Relaxed crystal structures

Cu17In2 (R-3m), relaxed in r2SCAN:
{"group": "R-3m", "cell": {"a": 8.29, "c": 12.389}, "sites": [["Cu", "6c", 0, 0, 0.0977], ["Cu", "9d", 0.5, 0, 0.5], ["Cu", "18f", 0.3035, 0, 0], ["Cu", "18h", 0.1659, 0.8341, 0.488], ["In", "6c", 0, 0, 0.3415]]}

YCu5 (P6/mmm), relaxed in revTPSS:
{"group": "P6/mmm", "cell": {"a": 4.97, "c": 4.01}, "sites": [["Y", "1a", 0, 0, 0], ["Cu", "2c", "1/3", "2/3", 0], ["Cu", "3g", 0.5, 0, 0.5]]}

LiCu2 (Immm), relaxed in r2SCAN:
{"group": "Immm", "cell": {"a": 2.478, "b": 7.576, "c": 3.785}, "sites": [["Li", "2a", 0, 0, 0], ["Cu", "4g", 0, 0.3282, 0]]}
